Relaxed surfaces of PbAl2O4 (Cmcm)

Miller indices refer to the conventional cell with roughly a = 9.4 Å, b = 5.2 Å, c = 15.7 Å. A slab's termination, or an adsorbate's site, needn't be the most stable one. Unless it was free, the lattice is the bulk crystal's, which may come from another functional.

A (001) slab (32 Al, 64 O and 16 Pb atoms), relaxed in r2SCAN with the first 68 atoms held:
112
Lattice="-10.4692 0 0 -5.2346 -9.3671 0 0 0 30.1048" pbc="T T F"
O -12.883 -7.892 9.878
O -7.648 -7.892 9.878
O -10.265 -6.158 9.878
O -5.031 -6.158 9.878
Pb -8.395 -4.684 9.878
Pb -3.16 -4.684 9.878
O -10.265 -3.209 9.878
O -5.031 -3.209 9.878
O -7.648 -1.475 9.878
O -2.414 -1.475 9.878
Pb -5.777 0 9.878
Pb -0.543 0 9.878
Al -13.14 -7.808 11.623
Al -7.906 -7.808 11.623
Al -10.523 -6.243 11.623
Al -5.288 -6.243 11.623
Al -10.523 -3.125 11.623
Al -5.288 -3.125 11.623
Al -7.906 -1.559 11.623
Al -2.671 -1.559 11.623
O -9.563 -7.622 12.133
O -4.328 -7.622 12.133
O -12.18 -6.428 12.133
O -6.945 -6.428 12.133
O -9.832 -4.684 12.129
O -4.598 -4.684 12.129
O -6.945 -2.939 12.133
O -1.711 -2.939 12.133
O -9.563 -1.745 12.133
O -4.328 -1.745 12.133
O -7.215 0 12.129
O -1.98 0 12.129
Pb -7.852 -4.684 13.8
Pb -2.617 -4.684 13.8
Pb -5.235 0 13.8
Pb 0 0 13.8
O -11.376 -7.622 15.466
O -6.141 -7.622 15.466
O -13.993 -6.428 15.466
O -8.758 -6.428 15.466
O -11.106 -4.684 15.47
O -5.872 -4.684 15.47
O -8.758 -2.939 15.466
O -3.524 -2.939 15.466
O -11.376 -1.745 15.466
O -6.141 -1.745 15.466
O -8.489 0 15.47
O -3.254 0 15.47
Al -13.033 -7.808 15.976
Al -7.798 -7.808 15.976
Al -10.415 -6.243 15.976
Al -5.181 -6.243 15.976
Al -10.415 -3.125 15.976
Al -5.181 -3.125 15.976
Al -7.798 -1.559 15.976
Al -2.564 -1.559 15.976
O -13.29 -7.892 17.721
O -8.056 -7.892 17.721
O -10.673 -6.158 17.721
O -5.438 -6.158 17.721
Pb -12.544 -4.684 17.721
Pb -7.309 -4.684 17.721
O -10.673 -3.209 17.721
O -5.438 -3.209 17.721
O -8.056 -1.475 17.721
O -2.821 -1.475 17.721
Pb -9.926 0 17.721
Pb -4.692 0 17.721
Pb -5.253 0.001 6.35
Pb -0.018 0 6.35
O -12.091 -6.541 7.559
O -6.857 -6.54 7.56
O -6.857 -2.828 7.56
O -1.622 -2.827 7.56
O -7.175 -0.001 7.597
O -1.94 0 7.597
O -9.567 -7.725 7.651
O -4.332 -7.725 7.651
O -9.752 -4.684 7.713
O -4.517 -4.684 7.713
O -9.567 -1.642 7.65
O -4.333 -1.642 7.65
Al -13.102 -7.777 8.142
Al -7.867 -7.777 8.141
Al -10.504 -6.209 8.114
Al -5.27 -6.209 8.114
Al -10.504 -3.158 8.114
Al -5.269 -3.158 8.114
Al -7.867 -1.591 8.142
Al -2.633 -1.591 8.142
Al -13.05 -7.842 19.485
Al -7.816 -7.842 19.485
Al -10.453 -6.274 19.458
Al -5.218 -6.274 19.458
Al -10.453 -3.093 19.458
Al -5.218 -3.093 19.458
Al -7.817 -1.525 19.485
Al -2.582 -1.525 19.485
O -13.988 -6.326 19.948
O -8.754 -6.326 19.949
O -8.753 -3.042 19.949
O -3.519 -3.041 19.949
O -8.568 0 19.886
O -3.334 0 19.886
O -11.463 -7.511 20.039
O -6.229 -7.51 20.04
O -11.145 -4.683 20.002
O -5.91 -4.683 20.002
O -11.463 -1.857 20.039
O -6.229 -1.856 20.039
Pb -13.068 -4.684 21.249
Pb -7.833 -4.684 21.248

A (001) slab with H2O added as an adsorbate (32 Al, 2 H, 65 O and 16 Pb atoms), relaxed in r2SCAN with the first 34 atoms held:
115
Lattice="-10.4692 0 0 -5.2346 -9.3671 0 0 0 30.1048" pbc="T T F"
Pb -5.253 0.001 6.353
Pb -0.018 0 6.353
O -12.091 -6.541 7.562
O -6.857 -6.54 7.563
O -6.857 -2.828 7.563
O -1.622 -2.827 7.563
O -7.175 -0.001 7.6
O -1.94 0 7.601
O -9.567 -7.725 7.654
O -4.332 -7.725 7.654
O -9.752 -4.684 7.716
O -4.517 -4.684 7.716
O -9.567 -1.642 7.653
O -4.333 -1.642 7.653
Al -13.102 -7.777 8.145
Al -7.867 -7.777 8.145
Al -10.504 -6.209 8.117
Al -5.27 -6.209 8.117
Al -10.504 -3.158 8.117
Al -5.269 -3.158 8.117
Al -7.867 -1.591 8.145
Al -2.633 -1.591 8.145
O -12.883 -7.892 9.881
O -7.648 -7.892 9.881
O -10.265 -6.158 9.881
O -5.031 -6.158 9.881
Pb -8.395 -4.684 9.881
Pb -3.16 -4.684 9.881
O -10.265 -3.209 9.881
O -5.031 -3.209 9.881
O -7.648 -1.475 9.881
O -2.414 -1.475 9.881
Pb -5.777 0 9.881
Pb -0.543 0 9.881
Al -13.133 -7.815 11.633
Al -7.905 -7.807 11.628
Al -5.279 -6.253 11.626
Al -10.526 -6.241 11.623
Al -10.513 -3.114 11.626
Al -5.291 -3.126 11.624
Al -7.899 -1.551 11.633
Al -2.671 -1.56 11.628
O -9.556 -7.612 12.137
O -4.325 -7.64 12.138
O -12.185 -6.424 12.134
O -6.933 -6.443 12.147
O -6.949 -2.941 12.136
O -1.698 -2.923 12.149
O -4.321 -1.754 12.136
O -9.559 -1.726 12.135
O -7.172 0 12.093
O -1.966 0 12.105
O -9.851 -4.68 12.158
O -4.616 -4.687 12.158
Pb -2.615 -4.662 13.75
Pb -5.283 -9.364 13.844
Pb -7.851 -4.699 13.75
Pb -10.415 -9.365 13.862
O -13.63 -9.361 15.322
O -11.369 -7.559 15.37
O -6.139 -1.796 15.391
O -8.454 -9.362 15.454
O -14.006 -6.397 15.47
O -8.716 -6.406 15.526
O -11.121 -4.652 15.529
O -5.883 -4.705 15.523
O -8.778 -2.961 15.451
O -3.481 -2.946 15.516
O -6.149 -7.634 15.558
O -11.382 -1.717 15.584
Al -13.016 -7.797 15.894
Al -7.793 -1.564 15.894
Al -10.393 -6.231 15.958
Al -5.154 -3.127 15.956
Al -7.82 -7.834 16.083
Al -5.18 -6.262 16.05
Al -10.412 -3.096 16.057
Al -2.59 -1.521 16.09
Pb -12.591 -4.727 17.541
Pb -7.352 -4.634 17.541
Pb -15.174 -9.351 17.614
O -13.243 -7.849 17.636
O -8.056 -1.528 17.633
O -10.683 -6.156 17.686
O -5.427 -3.221 17.684
O -8.088 -7.893 17.819
O -5.451 -6.174 17.808
O -10.67 -3.203 17.814
O -2.88 -1.473 17.826
Pb -10.23 -9.362 17.961
Al -13.085 -7.833 19.404
Al -10.453 -6.4 19.405
Al -5.218 -2.962 19.402
Al -7.863 -1.531 19.399
Al -7.659 -7.876 19.531
Al -5.145 -6.08 19.544
Al -10.378 -3.286 19.549
Al -2.432 -1.484 19.537
O -1.228 -0.003 19.452
O -13.901 -9.363 19.781
O -11.376 -7.817 19.781
O -6.149 -1.543 19.753
O -13.92 -6.332 19.935
O -8.686 -3.03 19.949
O -8.821 -6.524 19.997
O -11.055 -4.874 20.043
O -5.824 -4.49 20.035
O -3.596 -2.828 20.017
O -8.742 -9.358 20.128
H -0.576 -0.001 20.167
O -6.376 -6.981 20.413
O -11.617 -2.388 20.412
H -9.56 -9.349 20.641
Pb -7.631 -5.126 21.276
Pb -2.396 -4.235 21.278

A (001) slab with H2O added as an adsorbate (32 Al, 2 H, 65 O and 16 Pb atoms), relaxed in r2SCAN with the first 34 atoms held:
115
Lattice="-10.4692 0 0 -5.2346 -9.3671 0 0 0 30.1048" pbc="T T F"
Pb -5.253 0.001 6.353
Pb -0.018 0 6.353
O -12.091 -6.541 7.562
O -6.857 -6.54 7.563
O -6.857 -2.828 7.563
O -1.622 -2.827 7.563
O -7.175 -0.001 7.6
O -1.94 0 7.601
O -9.567 -7.725 7.654
O -4.332 -7.725 7.654
O -9.752 -4.684 7.716
O -4.517 -4.684 7.716
O -9.567 -1.642 7.653
O -4.333 -1.642 7.653
Al -13.102 -7.777 8.145
Al -7.867 -7.777 8.145
Al -10.504 -6.209 8.117
Al -5.27 -6.209 8.117
Al -10.504 -3.158 8.117
Al -5.269 -3.158 8.117
Al -7.867 -1.591 8.145
Al -2.633 -1.591 8.145
O -12.883 -7.892 9.881
O -7.648 -7.892 9.881
O -10.265 -6.158 9.881
O -5.031 -6.158 9.881
Pb -8.395 -4.684 9.881
Pb -3.16 -4.684 9.881
O -10.265 -3.209 9.881
O -5.031 -3.209 9.881
O -7.648 -1.475 9.881
O -2.414 -1.475 9.881
Pb -5.777 0 9.881
Pb -0.543 0 9.881
Al -13.136 -7.814 11.632
Al -7.9 -7.815 11.633
Al -10.516 -6.251 11.624
Al -5.282 -6.25 11.624
Al -10.517 -3.117 11.624
Al -5.28 -3.116 11.624
Al -7.902 -1.553 11.631
Al -2.666 -1.55 11.633
O -9.552 -7.62 12.145
O -4.317 -7.62 12.147
O -12.174 -6.433 12.139
O -6.941 -6.43 12.137
O -6.939 -2.934 12.139
O -1.707 -2.935 12.139
O -9.552 -1.747 12.144
O -4.319 -1.743 12.143
O -7.182 -0.001 12.098
O -1.944 0.001 12.097
O -9.852 -4.683 12.154
O -4.615 -4.683 12.155
Pb -13.082 -4.681 13.708
Pb -7.845 -4.676 13.704
Pb -10.449 0 13.916
Pb -5.246 0.001 13.902
O -13.655 -9.36 15.395
O -8.429 -9.364 15.404
O -11.375 -7.609 15.507
O -6.132 -7.597 15.485
O -13.955 -6.391 15.517
O -8.721 -6.397 15.511
O -11.108 -4.689 15.492
O -5.881 -4.674 15.485
O -8.724 -2.96 15.492
O -3.499 -2.96 15.48
O -11.377 -1.767 15.5
O -6.144 -1.752 15.496
Al -13.043 -7.829 16.02
Al -7.792 -7.826 15.991
Al -10.387 -6.255 16
Al -5.157 -6.239 15.994
Al -10.386 -3.118 15.993
Al -5.16 -3.109 15.986
Al -7.81 -1.528 16.009
Al -2.573 -1.542 15.991
Pb -12.595 -4.711 17.432
Pb -7.397 -4.664 17.43
O -8.057 -7.877 17.735
O -10.639 -6.113 17.738
O -5.42 -6.077 17.725
O -10.607 -3.295 17.726
O -5.4 -3.255 17.724
O -8.066 -1.53 17.748
O -2.859 -1.515 17.734
O -13.302 -7.841 17.76
Pb -9.964 -9.339 18.058
Pb -15.316 -9.348 18.219
Al -5.169 -6.219 19.443
Al -5.146 -3.152 19.436
Al -10.379 -3.14 19.444
Al -12.972 -7.806 19.483
Al -7.746 -7.807 19.475
Al -10.383 -6.225 19.467
Al -7.745 -1.551 19.464
Al -2.509 -1.551 19.462
O -6.076 -7.616 19.901
O -11.317 -1.759 19.893
O -8.448 0.001 19.944
O -3.222 -0.001 19.917
O -11.35 -7.548 19.992
O -13.939 -6.335 19.977
O -8.681 -6.347 19.957
O -8.685 -3.013 19.996
O -3.447 -3.026 19.971
O -6.102 -1.807 19.98
O -11.045 -4.67 20.113
O -5.812 -4.68 20.116
Pb -13.032 -4.695 21.255
Pb -7.769 -4.629 21.333
H -6.177 -2.082 21.62
O -6.352 -2.566 22.475
H -6.684 -1.902 23.086

A (001) slab (32 Al, 64 O and 16 Pb atoms), relaxed in r2SCAN with the first 34 atoms held:
112
Lattice="-10.4692 0 0 -5.2346 -9.3671 0 0 0 30.1048" pbc="T T F"
Pb -5.253 0.001 6.353
Pb -0.018 0 6.353
O -12.091 -6.541 7.562
O -6.857 -6.54 7.563
O -6.857 -2.828 7.563
O -1.622 -2.827 7.563
O -7.175 -0.001 7.6
O -1.94 0 7.601
O -9.567 -7.725 7.654
O -4.332 -7.725 7.654
O -9.752 -4.684 7.716
O -4.517 -4.684 7.716
O -9.567 -1.642 7.653
O -4.333 -1.642 7.653
Al -13.102 -7.777 8.145
Al -7.867 -7.777 8.145
Al -10.504 -6.209 8.117
Al -5.27 -6.209 8.117
Al -10.504 -3.158 8.117
Al -5.269 -3.158 8.117
Al -7.867 -1.591 8.145
Al -2.633 -1.591 8.145
O -12.883 -7.892 9.881
O -7.648 -7.892 9.881
O -10.265 -6.158 9.881
O -5.031 -6.158 9.881
Pb -8.395 -4.684 9.881
Pb -3.16 -4.684 9.881
O -10.265 -3.209 9.881
O -5.031 -3.209 9.881
O -7.648 -1.475 9.881
O -2.414 -1.475 9.881
Pb -5.777 0 9.881
Pb -0.543 0 9.881
Al -13.136 -7.815 11.633
Al -7.901 -7.815 11.633
Al -10.516 -6.251 11.624
Al -5.282 -6.25 11.623
Al -10.515 -3.116 11.623
Al -5.28 -3.115 11.623
Al -7.901 -1.551 11.632
Al -2.666 -1.551 11.632
O -9.552 -7.62 12.147
O -4.318 -7.62 12.147
O -12.175 -6.431 12.137
O -6.941 -6.43 12.137
O -6.939 -2.934 12.139
O -1.705 -2.934 12.139
O -9.552 -1.746 12.144
O -4.317 -1.745 12.145
O -7.18 0.001 12.097
O -1.944 0.001 12.097
O -9.851 -4.684 12.154
O -4.617 -4.683 12.154
Pb -13.08 -4.678 13.699
Pb -7.846 -4.679 13.699
Pb -15.699 -9.363 13.917
Pb -10.466 -9.364 13.917
O -13.656 -9.358 15.398
O -8.422 -9.358 15.398
O -11.372 -7.599 15.494
O -6.137 -7.598 15.492
O -13.952 -6.391 15.511
O -8.718 -6.391 15.51
O -11.109 -4.679 15.484
O -5.874 -4.678 15.485
O -8.724 -2.958 15.492
O -3.49 -2.957 15.491
O -11.377 -1.754 15.514
O -6.142 -1.753 15.517
Al -13.035 -7.825 16.01
Al -7.8 -7.825 16.009
Al -10.387 -6.246 15.993
Al -5.152 -6.245 15.994
Al -10.386 -3.111 15.993
Al -5.152 -3.111 15.994
Al -7.811 -1.529 16.01
Al -2.576 -1.528 16.008
Pb -12.614 -4.683 17.41
Pb -7.379 -4.684 17.41
O -10.639 -6.091 17.727
O -5.405 -6.092 17.728
O -10.617 -3.285 17.725
O -5.381 -3.287 17.726
O -2.865 -1.512 17.749
O -13.295 -7.847 17.752
O -8.06 -7.846 17.75
O -8.1 -1.512 17.75
Pb -15.27 -9.358 18.166
Pb -10.036 -9.358 18.163
Al -10.389 -6.215 19.447
Al -5.154 -6.216 19.447
Al -10.38 -3.133 19.441
Al -5.145 -3.134 19.442
Al -12.968 -7.806 19.478
Al -7.734 -7.806 19.476
Al -7.737 -1.544 19.472
Al -2.503 -1.543 19.471
O -13.685 -9.359 19.936
O -8.452 -9.358 19.934
O -11.325 -7.571 19.948
O -6.091 -7.571 19.949
O -11.317 -1.765 19.911
O -6.082 -1.765 19.912
O -13.918 -6.329 19.973
O -8.684 -6.328 19.972
O -8.679 -3.019 19.984
O -3.444 -3.019 19.983
O -11.033 -4.671 20.118
O -5.797 -4.672 20.12
Pb -13.02 -4.68 21.253
Pb -7.786 -4.681 21.252
